Relaxed structures from a DFT study of N on O's site in amorphous In-Ga-Zn oxide (In:Ga:Zn = 1:1:2)

They can include metastable forms and reference structures, such as a clean host or a free molecule. Learned potentials proposed many of the starting structures, and made any amorphous part.

A periodic cell (Ga18In18O90Zn36), relaxed in r2SCAN:
162
Lattice="12.6079 0 0 0 12.6079 0 0 0 12.6079" pbc="T T T"
O 1.785 6.108 0.021
O 9.884 0.281 0.185
O 10.887 9.747 0.159
O 7.709 10.281 0.208
O 11.76 6.969 0.33
O 1.393 9.991 0.339
Zn 9.442 11.028 0.303
O 6.981 0.521 0.789
O 2.488 3.2 0.809
In 2.522 1.051 0.92
Zn 11.748 0.471 0.998
Ga 6.165 6.41 1.042
In 9.722 6.689 0.951
Zn 3.45 10.271 1.016
O 7.753 5.558 1.116
Zn 3.079 6.765 1.228
Ga 12.39 9.853 1.205
Ga 8.596 1.073 1.391
O 12.497 4.393 1.393
Ga 0.402 6.145 1.354
O 8.766 2.911 1.521
Ga 10.623 3.713 1.474
O 4.471 1.498 1.634
Zn 6.339 9.921 1.635
In 4.501 3.584 1.908
O 4.623 5.746 1.878
O 11.449 2.126 1.976
O 6.211 7.924 2.131
O 12.01 11.456 2.064
O 3.332 8.46 2.219
O 10.018 5.129 2.548
O 9.574 8.093 2.499
O 4.775 11.057 2.477
O 12.514 8.687 2.587
O 1.389 1.08 2.716
In 0.918 3.113 2.66
O 1.615 6.37 2.74
Ga 4.932 0.262 2.926
O 9.353 0.375 2.906
Zn 8.099 4.443 2.907
Ga 4.676 7.696 3.276
Zn 1.643 8.331 3.337
O 6.154 3.65 3.395
O 7.346 10.202 3.353
O 2.907 3.58 3.504
In 7.786 8.185 3.633
O 6.563 0.403 3.725
Ga 10.971 8.362 3.691
Zn 8.201 11.832 3.849
In 10.537 1.797 3.915
Ga 12.145 11.284 3.886
Zn 2.541 5.363 4.145
O 11.997 3.481 4.201
O 7.497 6.127 4.221
O 3.672 0.593 4.311
Zn 7.058 2.097 4.313
Zn 10.849 5.134 4.291
Ga 1.807 0.396 4.422
O 8.819 3.024 4.355
O 11.679 6.854 4.445
Zn 5.617 10.622 4.378
O 1.316 11.219 4.508
O 4.218 6.386 4.606
O 5.383 8.714 4.623
O 11.109 9.958 4.643
O 11.792 0.295 4.678
In 5.845 5.012 4.993
Zn 3.571 2.382 5.104
O 1.824 8.34 5.245
O 9.107 8.265 5.26
O 1.624 1.839 5.738
O 8.923 11.825 5.702
O 1.384 5.049 5.773
In 0.478 6.951 5.942
Zn 9.637 10 6.002
O 5.672 11.532 6.036
In 0.089 3.239 6.113
O 4.511 3.797 6.077
O 10.049 5.016 6.105
In 8.561 6.506 6.134
Zn 1.848 10.138 6.12
Zn 10.691 12.6 6.261
O 7.158 1.871 6.378
O 10.676 1.994 6.433
In 4.434 7.963 6.353
In 8.799 3.265 6.483
Zn 7.27 12.486 6.546
O 7.154 4.973 6.751
Zn 3.073 4.857 6.912
O 3.701 9.824 6.912
Ga 4.181 11.9 7.041
O 4.149 1.203 7.116
O 2.185 11.963 7.238
Zn 5.564 2.525 7.335
O 6.416 7.831 7.256
O 3.173 6.712 7.489
O 11.767 7.048 7.536
O 11.084 11.429 7.742
In 2.22 1.436 7.91
O 9.175 9.544 7.871
O 12.117 3.815 8.012
Zn 10.696 5.247 8.046
O 1.151 9.568 8.075
Zn 7.178 9.402 8.187
O 2.462 3.631 8.292
O 7.519 11.429 8.311
O 8.979 6.595 8.381
Zn 10.282 8.109 8.416
O 9.24 3.444 8.522
In 10.876 1.982 8.594
In 6.853 6.207 8.551
Zn 0.441 7.962 8.735
In 0.384 11.515 8.673
O 0.274 1.069 8.764
Ga 9.425 11.309 8.782
In 3.13 9.948 8.938
O 4.573 11.535 8.883
Zn 0.92 4.506 9.132
O 5.743 2.877 9.217
O 9.502 0.511 9.257
O 5.102 5.743 9.409
Zn 6.309 12.197 9.46
Zn 7.635 3.201 9.593
In 3.197 6.479 9.608
Zn 3.889 3.105 9.7
O 1.11 6.407 9.735
O 11.513 8.349 9.993
O 2.715 1.597 10.123
O 10.979 5.444 10.085
O 6.702 8.78 10.058
O 2.15 11.376 10.089
O 3.695 8.415 10.224
O 7.415 5.087 10.445
Zn 9.128 6.069 10.468
O 9.438 10.468 10.494
Zn 3.709 12.575 10.577
Zn 0.677 1.668 10.683
O 11.173 2.224 10.718
O 12.305 11.197 10.69
O 3.49 4.659 10.93
O 0.638 3.79 11.023
Ga 11.121 9.858 10.953
O 5.622 0.256 11.06
Zn 9.499 1.126 11.083
Ga 11.333 3.976 11.149
Ga 5.527 5.042 11.106
Zn 12.15 6.791 11.063
Ga 5.276 8.532 11.198
O 8.018 2.379 11.315
Zn 8.185 9.085 11.28
O 9.04 7.45 11.754
Ga 1.32 11.422 11.755
O 5.437 6.793 11.994
Zn 6.254 1.837 12.105
Ga 2.064 4.366 12.075
O 0.713 0.587 12.357
O 10.14 4.489 12.445
Zn 6.292 11.596 12.367
O 5.73 3.754 12.5
Zn 8.053 3.939 12.521
O 5.089 9.823 12.512
O 3.113 11.966 12.524

A periodic cell (Ga18In18O90Zn36), relaxed in r2SCAN:
162
Lattice="12.6079 0 0 0 12.6079 0 0 0 12.6079" pbc="T T T"
O 10.925 9.758 0.13
O 9.927 0.288 0.179
O 1.403 10.038 0.325
O 7.79 10.269 0.297
Zn 9.501 11.039 0.442
O 11.712 7.033 0.499
O 2.554 3.211 0.72
O 7.003 0.488 0.839
In 2.546 1.076 0.904
Zn 11.787 0.496 0.982
Zn 3.477 10.296 1.013
In 9.673 6.644 1.062
O 7.775 5.574 1.181
Ga 0.47 6.118 1.244
Zn 3.178 6.781 1.202
Ga 12.414 9.877 1.2
O 12.548 4.375 1.327
Ga 6.195 6.422 1.252
Ga 8.632 1.07 1.374
O 8.802 2.907 1.443
Ga 10.68 3.712 1.456
O 4.475 1.478 1.66
Zn 6.366 9.952 1.686
In 4.514 3.572 1.835
O 11.488 2.131 1.994
O 4.646 5.713 2.007
O 11.993 11.484 2.052
O 6.213 7.982 2.232
O 3.326 8.497 2.221
O 9.559 8.128 2.522
O 4.774 11.058 2.518
In 0.907 3.113 2.645
O 10.039 5.077 2.571
O 1.439 1.093 2.728
O 1.62 6.42 2.667
O 12.529 8.848 2.683
Ga 4.932 0.257 2.949
O 9.379 0.388 2.901
Zn 8.134 4.359 2.876
O 6.201 3.579 3.311
Ga 4.652 7.826 3.326
O 2.869 3.657 3.427
Zn 1.637 8.334 3.35
O 7.38 10.234 3.397
In 7.797 8.219 3.711
Ga 10.965 8.383 3.709
O 6.553 0.358 3.776
In 10.589 1.782 3.929
Ga 12.175 11.24 3.874
Zn 8.249 11.851 3.873
Zn 2.52 5.451 4.091
O 12.017 3.511 4.209
O 7.467 6.167 4.221
Zn 7.091 2.057 4.31
O 8.85 2.987 4.321
Zn 10.792 5.156 4.342
Ga 1.812 0.363 4.44
O 3.683 0.604 4.351
O 11.698 6.852 4.389
Zn 5.66 10.706 4.409
O 1.344 11.181 4.52
O 4.2 6.468 4.605
O 11.853 0.274 4.675
O 5.425 8.794 4.663
O 11.09 9.976 4.667
In 5.792 5.014 4.777
Zn 3.503 2.448 4.893
O 9.136 8.238 5.309
O 1.838 8.297 5.281
O 1.663 1.845 5.736
O 8.953 11.836 5.721
O 1.424 5.108 5.772
O 4.519 3.731 5.904
In 0.411 6.975 5.942
Zn 9.623 9.997 6.017
In 0.116 3.243 6.11
O 9.965 5.072 6.108
O 5.661 11.525 6.106
Zn 1.909 10.098 6.161
In 8.404 6.558 6.275
Zn 10.734 12.589 6.259
O 7.218 1.822 6.361
O 10.716 1.997 6.411
In 8.827 3.261 6.446
In 4.588 7.946 6.361
O 7.099 4.803 6.545
Zn 7.295 12.447 6.609
Zn 3.069 4.746 6.816
O 3.706 9.65 7.038
Zn 5.6 2.52 7.159
O 6.567 7.618 7.221
O 2.292 11.944 7.191
Ga 4.241 11.901 7.166
O 4.287 1.17 7.447
O 4.046 6.258 7.553
O 11.778 7.073 7.556
O 11.104 11.393 7.725
In 2.264 1.421 7.894
O 9.178 9.527 7.889
O 12.101 3.855 7.982
Zn 10.655 5.292 8.047
In 6.09 5.623 8.135
O 1.138 9.587 8.126
O 2.477 3.569 8.22
Zn 7.293 9.121 8.33
O 7.561 11.413 8.312
O 9.009 6.592 8.38
Zn 10.312 8.104 8.364
O 9.217 3.451 8.498
In 10.902 2.031 8.584
O 0.323 1.089 8.739
In 0.385 11.534 8.672
Zn 0.442 7.949 8.836
Ga 9.427 11.316 8.76
O 5.755 3.529 8.887
Zn 0.958 4.548 9.035
In 3.1 9.925 9.03
O 4.591 11.426 8.976
O 9.597 0.517 9.224
O 1.44 6.388 9.233
Zn 3.939 3.122 9.606
Zn 7.657 3.23 9.622
In 3.399 6.519 9.65
Zn 6.356 11.959 9.561
O 5.475 6.373 9.883
O 11.516 8.479 9.977
O 2.801 1.652 10.15
O 10.944 5.515 10.079
O 2.14 11.453 10.072
O 6.725 9.079 10.207
Zn 8.822 6.124 10.257
O 3.676 8.462 10.37
O 9.438 10.529 10.494
Zn 3.756 12.595 10.575
Zn 0.719 1.727 10.66
O 11.209 2.297 10.702
O 12.31 11.34 10.704
O 3.653 4.696 10.85
O 7.47 4.899 10.829
O 0.715 3.85 10.936
Ga 11.137 10.014 10.931
O 5.672 0.241 11.064
Zn 9.554 1.098 11.052
Ga 11.399 4.066 11.109
O 7.986 2.246 11.247
Ga 5.622 5.151 11.316
Zn 11.263 7.062 11.257
Ga 5.32 8.518 11.262
Zn 8.288 9.112 11.359
O 9.221 7.416 11.69
Ga 1.344 11.482 11.755
Ga 2.169 4.379 11.975
Zn 6.277 1.81 12.179
O 5.369 6.869 12.28
O 0.746 0.654 12.351
Zn 8.178 3.912 12.431
Zn 6.339 11.566 12.384
O 10.214 4.508 12.451
O 3.134 11.985 12.513
O 5.673 3.7 12.568
O 1.892 6.105 12.577
O 5.143 9.853 12.573

A periodic cell (Ga18In18NO89Zn36, charge +1), relaxed in r2SCAN:
162
Lattice="12.6079 0 0 0 12.6079 0 0 0 12.6079" pbc="T T T"
O 1.953 6.112 0.005
O 2.996 11.782 0.036
O 9.914 0.307 0.15
O 1.03 9.809 0.212
O 7.919 10.553 0.496
O 2.53 3.183 0.707
Zn 11.758 0.444 0.927
O 6.95 0.686 0.924
In 2.537 1.015 0.879
O 11.917 7.364 0.885
O 7.885 5.674 1.122
Zn 3.274 6.859 1.141
Ga 12.188 9.286 1.15
Zn 3.69 10.297 1.099
Zn 9.654 11.111 1.106
Ga 6.27 6.452 1.216
In 9.811 6.774 1.23
Ga 8.651 1.182 1.262
Ga 0.586 6.182 1.328
O 8.895 3.018 1.364
Ga 10.744 3.792 1.422
O 12.594 4.468 1.36
O 4.435 1.487 1.644
Zn 6.482 9.999 1.734
In 4.507 3.597 1.809
O 11.511 11.198 1.83
O 11.523 2.159 1.896
O 4.711 5.775 2.013
O 6.279 8.012 2.212
O 3.405 8.563 2.188
O 4.881 11.092 2.544
In 0.93 3.081 2.578
O 10.101 5.131 2.59
O 1.376 1.036 2.667
O 1.728 6.546 2.729
O 9.633 8.268 2.671
O 9.35 0.393 2.782
Zn 8.186 4.414 2.829
Ga 4.938 0.3 2.959
O 12.546 9.139 2.981
O 6.247 3.62 3.229
Ga 4.704 7.782 3.294
O 2.876 3.653 3.394
Zn 1.711 8.469 3.36
O 7.42 10.26 3.498
Ga 12.145 11.031 3.71
O 6.529 0.426 3.826
In 10.621 1.745 3.828
In 7.796 8.241 3.758
Zn 8.208 11.953 3.862
Ga 10.887 8.4 4.031
Zn 2.559 5.444 4.069
Zn 7.139 2.127 4.245
O 12.042 3.478 4.163
O 7.509 6.161 4.186
O 3.624 0.591 4.3
O 8.926 2.998 4.275
Ga 1.742 0.32 4.383
Zn 10.887 5.143 4.35
O 11.771 6.857 4.445
Zn 5.649 10.687 4.437
O 11.844 0.172 4.495
O 1.319 11.137 4.458
O 4.236 6.443 4.597
In 5.813 4.996 4.734
O 5.442 8.765 4.652
Zn 3.472 2.418 4.865
O 11.042 10.043 4.858
O 2.019 8.329 5.308
O 9.189 8.217 5.356
O 1.645 1.792 5.714
O 1.43 5.087 5.744
O 8.936 11.955 5.687
O 4.518 3.704 5.867
In 0.574 7.017 5.923
Zn 9.431 10.095 6.015
In 0.123 3.193 6.069
O 10.011 5.069 6.125
O 5.635 11.54 6.101
In 8.377 6.501 6.233
Zn 1.908 10.15 6.181
Zn 10.815 12.531 6.163
O 7.221 1.904 6.288
In 4.51 7.949 6.332
O 10.775 1.99 6.413
In 8.871 3.242 6.426
O 7.115 4.747 6.497
Zn 7.239 12.539 6.536
Zn 3.052 4.686 6.786
Zn 5.565 2.44 7.095
O 6.495 7.449 7.145
O 3.729 9.677 7.099
Ga 4.243 11.815 7.222
O 2.273 11.906 7.228
O 4.285 1.104 7.489
O 3.946 6.245 7.529
O 11.825 7.23 7.463
O 11.047 11.408 7.727
Zn 10.986 5.487 7.819
In 2.258 1.363 7.888
O 12.156 3.891 7.948
O 8.979 9.638 7.872
In 5.936 5.494 8.021
Zn 10.335 8.336 8.142
O 2.503 3.503 8.203
O 1.114 9.592 8.152
O 8.96 6.83 8.303
O 7.541 11.887 8.326
O 9.093 3.529 8.54
Zn 7.443 8.538 8.493
In 10.957 2.105 8.582
In 0.311 11.523 8.725
Ga 9.315 11.465 8.703
O 0.328 1.086 8.756
O 5.715 3.433 8.858
Zn 0.419 7.973 8.919
Zn 1.048 4.517 9.027
In 3.052 9.915 9.085
O 4.543 11.417 9.071
O 9.676 0.642 9.207
O 1.425 6.396 9.194
Zn 8.882 5.336 9.508
Zn 7.506 2.99 9.617
Zn 3.914 3.057 9.64
Zn 6.278 12.116 9.583
In 3.389 6.525 9.656
O 5.474 6.312 9.8
O 10.895 5.527 9.936
O 11.402 8.572 9.858
O 2.769 1.611 10.219
O 2.043 11.395 10.164
O 6.815 8.947 10.264
O 3.707 8.452 10.399
O 9.315 10.695 10.417
Zn 0.712 1.698 10.686
O 11.234 2.393 10.702
Zn 3.67 12.518 10.654
O 3.645 4.685 10.82
O 7.523 4.89 10.772
Ga 10.959 10.089 10.843
O 12.176 11.374 10.758
O 0.743 3.914 10.924
Zn 9.601 1.07 11.04
Zn 10.675 7.126 10.958
Ga 11.47 4.158 11.089
O 5.577 0.29 11.16
O 8.001 2.235 11.284
Ga 5.669 5.177 11.265
Ga 5.351 8.536 11.281
Zn 8.2 9.436 11.49
Ga 1.203 11.34 11.843
Ga 2.196 4.393 11.983
Zn 6.234 1.906 12.192
N 9.618 8.19 12.186
O 5.386 6.87 12.255
O 0.734 0.599 12.36
Zn 8.284 4.017 12.36
O 10.347 4.721 12.437
Zn 6.432 11.725 12.476
O 5.671 3.782 12.558
O 10.56 9.376 12.574
O 5.307 9.893 12.571

A periodic cell (Ga18In18NO89Zn36, charge +1), relaxed in HSE06:
162
Lattice="12.6079 0 0 0 12.6079 0 0 0 12.6079" pbc="T T T"
O 1.943 6.103 0.025
O 9.909 0.32 0.145
O 2.984 11.794 0.061
O 1.012 9.809 0.205
O 7.915 10.555 0.498
O 2.539 3.175 0.687
Zn 11.753 0.448 0.921
O 6.945 0.698 0.916
In 2.523 1.022 0.891
O 11.904 7.352 0.881
O 7.874 5.682 1.134
Ga 12.18 9.284 1.147
Zn 3.701 10.307 1.11
Zn 9.649 11.133 1.106
Ga 6.251 6.448 1.228
Zn 3.234 6.839 1.211
In 9.791 6.78 1.238
Ga 8.643 1.187 1.252
Ga 0.569 6.173 1.328
O 8.892 3.018 1.361
Ga 10.741 3.794 1.421
O 12.591 4.46 1.382
O 4.414 1.488 1.661
Zn 6.491 9.983 1.741
In 4.507 3.585 1.783
O 11.509 11.202 1.829
O 11.51 2.162 1.898
O 4.694 5.734 1.972
O 6.257 7.995 2.241
O 3.395 8.568 2.217
In 0.916 3.082 2.596
O 10.09 5.131 2.579
O 4.889 11.098 2.552
O 1.372 1.053 2.674
O 1.706 6.551 2.731
O 9.614 8.25 2.683
O 9.333 0.383 2.763
Zn 8.177 4.398 2.812
Ga 4.932 0.303 2.964
O 12.519 9.137 2.972
O 6.242 3.628 3.236
Ga 4.696 7.83 3.328
O 2.857 3.66 3.374
Zn 1.684 8.478 3.369
O 7.422 10.246 3.504
Ga 12.121 11.04 3.708
O 6.52 0.429 3.827
In 10.605 1.736 3.804
In 7.793 8.236 3.769
Zn 8.198 11.956 3.866
Ga 10.876 8.402 4.027
Zn 2.568 5.45 4.061
O 12.033 3.468 4.17
O 7.493 6.176 4.206
O 3.615 0.597 4.298
Zn 7.128 2.132 4.259
O 8.933 2.979 4.278
Zn 10.875 5.136 4.341
Ga 1.744 0.32 4.38
Zn 5.664 10.702 4.449
O 11.802 0.176 4.487
O 11.745 6.857 4.452
O 1.29 11.154 4.455
O 4.248 6.457 4.581
In 5.811 5.005 4.729
O 5.437 8.784 4.687
Zn 3.446 2.433 4.847
O 11.025 10.041 4.844
O 1.964 8.337 5.306
O 9.172 8.212 5.361
O 1.629 1.792 5.71
O 1.432 5.092 5.734
O 8.926 11.947 5.686
O 4.51 3.716 5.843
In 0.558 7.001 5.905
Zn 9.428 10.089 6.022
In 0.111 3.182 6.065
O 9.995 5.062 6.116
O 5.632 11.552 6.116
In 8.375 6.496 6.235
Zn 1.901 10.142 6.193
Zn 10.798 12.537 6.167
O 7.223 1.915 6.295
O 10.774 1.995 6.432
In 8.876 3.238 6.423
In 4.552 7.953 6.366
O 7.105 4.755 6.494
Zn 7.247 12.543 6.557
Zn 3.051 4.697 6.783
Zn 5.556 2.461 7.084
O 3.718 9.646 7.109
O 6.51 7.447 7.165
Ga 4.233 11.845 7.212
O 2.286 11.912 7.21
O 4.27 1.125 7.474
O 3.969 6.245 7.523
O 11.847 7.22 7.461
O 11.062 11.409 7.727
Zn 10.983 5.484 7.806
In 2.256 1.368 7.882
O 12.163 3.892 7.933
O 9.002 9.629 7.881
In 5.939 5.489 8.018
O 2.497 3.506 8.19
Zn 10.346 8.315 8.165
O 1.118 9.613 8.174
O 8.981 6.81 8.289
O 7.575 11.898 8.341
O 9.102 3.526 8.526
Zn 7.46 8.545 8.502
In 10.968 2.103 8.578
O 0.34 1.076 8.745
In 0.311 11.525 8.736
Ga 9.342 11.461 8.712
O 5.717 3.441 8.85
Zn 0.434 7.974 8.911
Zn 1.051 4.53 9.023
O 4.532 11.424 9.047
In 3.057 9.922 9.082
O 9.718 0.632 9.21
O 1.458 6.405 9.189
Zn 8.908 5.329 9.511
Zn 7.513 3.005 9.606
Zn 3.903 3.08 9.629
Zn 6.273 12.053 9.57
In 3.41 6.529 9.653
O 5.48 6.294 9.791
O 10.907 5.523 9.946
O 11.421 8.555 9.872
O 2.773 1.614 10.196
O 2.057 11.391 10.173
O 6.819 8.966 10.27
O 3.735 8.454 10.374
O 9.343 10.68 10.418
Zn 3.674 12.528 10.644
Zn 0.728 1.695 10.679
O 11.254 2.395 10.682
O 3.64 4.7 10.817
O 7.536 4.891 10.761
Ga 10.979 10.071 10.849
O 12.193 11.354 10.753
O 0.748 3.924 10.923
Zn 9.612 1.087 11.032
Zn 10.73 7.116 10.996
O 5.587 0.264 11.147
Ga 11.481 4.15 11.082
O 8.01 2.242 11.271
Ga 5.691 5.182 11.264
Ga 5.362 8.537 11.286
Zn 8.219 9.432 11.496
Ga 1.213 11.339 11.846
Ga 2.201 4.399 11.981
Zn 6.247 1.894 12.158
O 5.447 6.871 12.237
N 9.645 8.194 12.201
O 0.736 0.596 12.36
Zn 8.29 4.019 12.354
O 10.36 4.703 12.43
O 5.671 3.769 12.533
Zn 6.425 11.726 12.49
O 10.559 9.357 12.574
O 5.305 9.881 12.585

A periodic cell (Ga18In18O90Zn36), relaxed in HSE06:
162
Lattice="12.6079 0 0 0 12.6079 0 0 0 12.6079" pbc="T T T"
O 10.949 9.773 0.129
O 9.926 0.294 0.178
O 1.416 10.066 0.335
O 7.791 10.282 0.302
Zn 9.511 11.04 0.428
O 11.693 6.992 0.509
O 2.579 3.208 0.693
O 7 0.504 0.838
In 2.539 1.094 0.911
Zn 11.787 0.502 0.985
Zn 3.486 10.316 1.014
In 9.664 6.636 1.07
O 7.772 5.58 1.185
Ga 0.462 6.099 1.249
Zn 3.153 6.77 1.239
Ga 12.43 9.903 1.204
Ga 6.188 6.421 1.252
Ga 8.631 1.074 1.365
O 8.803 2.906 1.439
O 12.555 4.357 1.353
Ga 10.683 3.71 1.458
O 4.456 1.486 1.684
Zn 6.373 9.934 1.693
In 4.516 3.568 1.812
O 11.475 2.13 2.006
O 4.639 5.693 1.974
O 12.002 11.493 2.065
O 3.327 8.489 2.24
O 6.207 7.965 2.252
O 9.554 8.11 2.53
O 4.776 11.066 2.519
O 10.033 5.069 2.565
O 1.438 1.103 2.733
In 0.887 3.105 2.677
O 1.602 6.422 2.674
O 12.53 8.842 2.659
O 9.362 0.389 2.891
Zn 8.127 4.339 2.86
Ga 4.928 0.26 2.954
O 6.195 3.582 3.312
Ga 4.652 7.834 3.343
O 2.847 3.66 3.408
Zn 1.631 8.338 3.353
O 7.376 10.213 3.406
In 7.804 8.207 3.716
Ga 10.98 8.387 3.679
O 6.545 0.355 3.781
In 10.571 1.775 3.92
Ga 12.156 11.253 3.887
Zn 8.24 11.846 3.865
Zn 2.523 5.451 4.084
O 12.004 3.501 4.224
O 7.452 6.173 4.236
Zn 7.085 2.056 4.315
O 8.854 2.975 4.326
Zn 10.776 5.152 4.34
Ga 1.819 0.362 4.44
O 3.677 0.61 4.35
O 11.671 6.856 4.393
Zn 5.66 10.702 4.416
O 1.318 11.2 4.538
O 4.21 6.461 4.596
O 11.072 9.97 4.644
O 11.811 0.278 4.675
O 5.402 8.799 4.683
In 5.795 5.012 4.772
Zn 3.481 2.461 4.875
O 9.09 8.235 5.335
O 1.789 8.301 5.281
O 1.648 1.844 5.733
O 8.946 11.826 5.713
O 1.416 5.109 5.763
O 4.512 3.738 5.885
In 0.395 6.96 5.925
Zn 9.608 9.987 6.014
In 0.105 3.23 6.113
O 9.944 5.069 6.108
O 5.646 11.535 6.11
Zn 1.905 10.088 6.178
In 8.391 6.547 6.282
Zn 10.715 12.591 6.27
O 7.219 1.829 6.36
O 10.714 1.997 6.428
In 8.829 3.255 6.444
In 4.609 7.942 6.379
O 7.089 4.801 6.543
Zn 7.295 12.442 6.607
Zn 3.061 4.749 6.809
Zn 5.594 2.528 7.145
O 3.692 9.61 7.054
O 6.564 7.595 7.233
O 2.305 11.948 7.19
Ga 4.236 11.928 7.165
O 4.275 1.188 7.447
O 4.049 6.256 7.546
O 11.8 7.076 7.551
O 11.113 11.394 7.732
In 2.261 1.423 7.892
O 9.19 9.528 7.901
O 12.107 3.857 7.972
Zn 10.651 5.291 8.043
In 6.066 5.602 8.12
O 1.14 9.605 8.149
O 2.47 3.568 8.207
Zn 7.326 9.071 8.348
O 7.587 11.438 8.314
O 9.019 6.602 8.377
Zn 10.33 8.103 8.363
O 9.22 3.444 8.485
In 10.907 2.036 8.582
O 0.331 1.084 8.728
In 0.386 11.54 8.681
Zn 0.452 7.951 8.839
Ga 9.439 11.318 8.766
O 5.756 3.527 8.879
Zn 0.962 4.56 9.03
In 3.103 9.936 9.029
O 4.586 11.431 8.962
O 9.632 0.515 9.229
O 1.467 6.397 9.229
Zn 6.348 11.941 9.545
Zn 3.926 3.14 9.595
Zn 7.663 3.236 9.617
In 3.415 6.528 9.645
O 5.477 6.351 9.866
O 11.528 8.475 9.989
O 2.801 1.655 10.131
O 10.946 5.514 10.082
O 2.152 11.453 10.078
O 6.738 9.069 10.216
Zn 8.83 6.128 10.256
O 3.702 8.466 10.347
O 9.459 10.526 10.5
Zn 3.76 -0.001 10.574
Zn 0.729 1.732 10.653
O 11.228 2.305 10.682
O 12.332 11.331 10.703
O 3.652 4.71 10.843
O 7.48 4.899 10.822
O 0.72 3.862 10.935
Ga 11.156 10.012 10.93
Zn 9.574 1.111 11.048
O 5.681 0.23 11.056
Ga 11.409 4.067 11.1
O 8.001 2.251 11.239
Ga 5.638 5.154 11.31
Zn 11.252 7.062 11.266
Ga 5.328 8.524 11.266
Zn 8.297 9.119 11.371
O 9.221 7.412 11.703
Ga 1.36 11.498 11.756
Ga 2.177 4.386 11.969
Zn 6.294 1.807 12.154
O 5.419 6.873 12.261
O 0.75 0.66 12.353
Zn 8.191 3.914 12.422
O 10.231 4.484 12.448
Zn 6.334 11.577 12.397
O 3.135 12.016 12.52
O 5.677 3.699 12.551
O 1.883 6.096 12.594
O 5.147 9.852 12.58

A periodic cell (Ga18In18NO89Zn36, net moment 1 μB), relaxed in r2SCAN:
162
Lattice="12.6079 0 0 0 12.6079 0 0 0 12.6079" pbc="T T T"
O 5.103 9.854 0.01
O 9.894 0.288 0.187
O 10.875 9.736 0.156
O 1.37 10.031 0.343
O 7.743 10.322 0.323
O 11.715 7.041 0.494
Zn 9.476 11.037 0.487
O 2.55 3.208 0.709
O 6.961 0.555 0.867
In 2.522 1.072 0.902
Zn 11.76 0.496 0.982
Zn 3.438 10.299 1.04
In 9.655 6.695 1.083
O 7.754 5.574 1.183
Ga 0.462 6.11 1.25
Zn 3.154 6.78 1.222
Ga 12.377 9.867 1.21
O 12.538 4.372 1.33
Ga 6.18 6.433 1.256
Ga 8.61 1.09 1.38
O 8.795 2.924 1.445
Ga 10.668 3.722 1.452
O 4.438 1.476 1.679
Zn 6.337 9.947 1.709
In 4.512 3.566 1.815
O 11.469 2.134 1.992
O 4.628 5.704 1.983
O 11.949 11.479 2.054
O 3.3 8.498 2.239
O 6.192 7.981 2.254
O 4.745 11.061 2.539
In 0.894 3.108 2.647
O 10.03 5.101 2.558
O 9.543 8.153 2.561
O 1.417 1.088 2.729
O 1.601 6.42 2.677
O 12.498 8.853 2.703
O 9.347 0.394 2.907
Zn 8.12 4.359 2.865
Ga 4.903 0.261 2.965
O 6.188 3.58 3.307
Ga 4.63 7.841 3.343
O 2.853 3.656 3.424
Zn 1.607 8.335 3.362
O 7.355 10.242 3.415
In 7.775 8.232 3.738
O 6.52 0.353 3.802
Ga 10.943 8.389 3.751
In 10.573 1.783 3.925
Ga 12.158 11.237 3.875
Zn 8.223 11.861 3.895
Zn 2.509 5.445 4.095
O 12.001 3.513 4.204
O 7.452 6.175 4.23
Zn 7.071 2.056 4.311
O 8.829 2.988 4.314
Zn 10.781 5.157 4.331
Ga 1.789 0.361 4.444
O 3.659 0.6 4.369
O 11.684 6.853 4.408
Zn 5.638 10.718 4.429
O 1.327 11.178 4.516
O 4.188 6.466 4.603
O 11.836 0.274 4.672
O 5.408 8.801 4.683
O 11.084 9.984 4.7
In 5.78 5.011 4.777
Zn 3.484 2.448 4.892
O 9.13 8.241 5.327
O 1.814 8.297 5.289
O 1.641 1.844 5.738
O 8.926 11.832 5.741
O 1.415 5.105 5.778
O 4.507 3.728 5.901
In 0.4 6.969 5.959
Zn 9.621 10.001 6.046
In 0.1 3.244 6.104
O 9.956 5.057 6.096
O 5.642 11.512 6.138
Zn 1.894 10.099 6.162
In 8.4 6.545 6.267
Zn 10.712 12.586 6.252
O 7.201 1.818 6.368
O 10.699 1.992 6.403
In 8.811 3.251 6.44
In 4.577 7.937 6.374
O 7.085 4.803 6.546
Zn 7.271 12.447 6.654
Zn 3.061 4.735 6.822
O 3.668 9.617 7.055
Zn 5.586 2.521 7.168
O 6.563 7.633 7.233
O 2.276 11.934 7.191
Ga 4.221 11.919 7.181
O 4.258 1.184 7.445
O 4.043 6.245 7.561
O 11.768 7.05 7.573
O 11.078 11.393 7.725
In 2.239 1.419 7.894
O 9.187 9.501 7.911
O 12.096 3.834 7.981
Zn 10.633 5.249 8.041
In 6.097 5.63 8.147
O 1.09 9.579 8.144
O 2.462 3.568 8.228
Zn 7.267 9.173 8.279
O 7.54 11.364 8.315
O 8.998 6.539 8.367
Zn 10.289 8.061 8.37
O 9.22 3.443 8.489
In 10.891 2.01 8.578
O 0.308 1.074 8.742
In 0.346 11.525 8.69
Ga 9.404 11.308 8.764
O 5.748 3.541 8.892
Zn 0.407 7.941 8.859
Zn 0.94 4.552 9.038
In 3.049 9.922 9.035
O 4.534 11.416 8.981
O 9.569 0.509 9.217
O 1.425 6.392 9.262
Zn 3.928 3.125 9.606
Zn 7.658 3.235 9.611
In 3.394 6.529 9.649
Zn 6.311 11.596 9.688
O 5.482 6.419 9.882
O 11.457 8.421 10.027
O 10.982 5.47 10.063
O 2.103 11.465 10.079
O 2.795 1.652 10.155
O 6.601 9.323 10.19
Zn 8.831 6.172 10.263
O 3.635 8.469 10.388
O 9.4 10.537 10.508
Zn 3.753 12.596 10.574
Zn 0.722 1.713 10.661
O 11.207 2.255 10.695
O 12.277 11.289 10.718
O 3.655 4.714 10.843
O 7.477 4.918 10.804
O 0.715 3.831 10.938
Zn 9.533 1.077 11.049
Ga 11.085 9.978 10.955
O 5.671 0.185 11.062
Ga 11.397 4.017 11.107
O 7.991 2.263 11.24
Ga 5.63 5.176 11.308
Zn 11.339 6.948 11.256
Ga 5.274 8.561 11.279
Zn 8.196 9.166 11.357
N 9.063 7.454 11.715
Ga 1.318 11.47 11.763
Ga 2.17 4.38 11.967
Zn 6.273 1.805 12.115
O 5.393 6.9 12.27
O 0.719 0.641 12.352
Zn 8.173 3.926 12.424
O 10.218 4.487 12.434
O 5.672 3.703 12.538
Zn 6.291 11.611 12.466
O 3.107 11.976 12.52
O 1.881 6.101 12.581
